Relaxed surfaces of ThY7N8 (Fm-3m)

Miller indices refer to the conventional cell with roughly a = 9.9 Å. A slab's termination, or an adsorbate's site, needn't be the most stable one. Unless it was free, the lattice is the bulk crystal's, which may come from another functional.

A (100) slab (24 N, 3 Th and 21 Y atoms), relaxed in r2SCAN with the first 16 atoms held:
48
Lattice="6.9811 0 0 0 6.9811 0 0 0 27.9653" pbc="T T F"
Th 0 0 12.746
Y 3.491 0 12.746
N 1.748 1.748 12.746
N 5.233 1.748 12.746
Y 0 3.491 12.746
Y 3.491 3.491 12.746
N 1.748 5.233 12.746
N 5.233 5.233 12.746
N 0 0 15.219
N 3.491 0 15.215
Y 1.745 1.745 15.215
Y 5.236 1.745 15.215
N 0 3.491 15.215
N 3.491 3.491 15.21
Y 1.745 5.236 15.215
Y 5.236 5.236 15.215
Th 3.491 3.491 7.742
Y 0 0 7.914
N 1.759 1.759 7.905
N 5.223 1.759 7.905
N 1.759 5.223 7.905
N 5.223 5.223 7.905
Y 3.491 0 7.953
Y 0 3.491 7.953
N 3.491 3.491 10.148
N 0 0 10.221
N 3.491 0 10.243
N 0 3.491 10.243
Y 1.755 1.755 10.292
Y 5.226 1.755 10.292
Y 1.755 5.226 10.292
Y 5.226 5.226 10.292
Y 0 0 17.677
Y 3.491 0 17.682
N 1.736 1.736 17.731
N 5.245 1.736 17.731
Y 0 3.491 17.682
Th 3.491 3.491 17.686
N 1.736 5.245 17.731
N 5.245 5.245 17.731
N 3.491 3.491 20.045
N 0 0 20.054
N 3.491 0 20.054
Y 1.723 1.723 20.094
Y 5.258 1.723 20.094
N 0 3.491 20.054
Y 1.723 5.258 20.094
Y 5.258 5.258 20.094
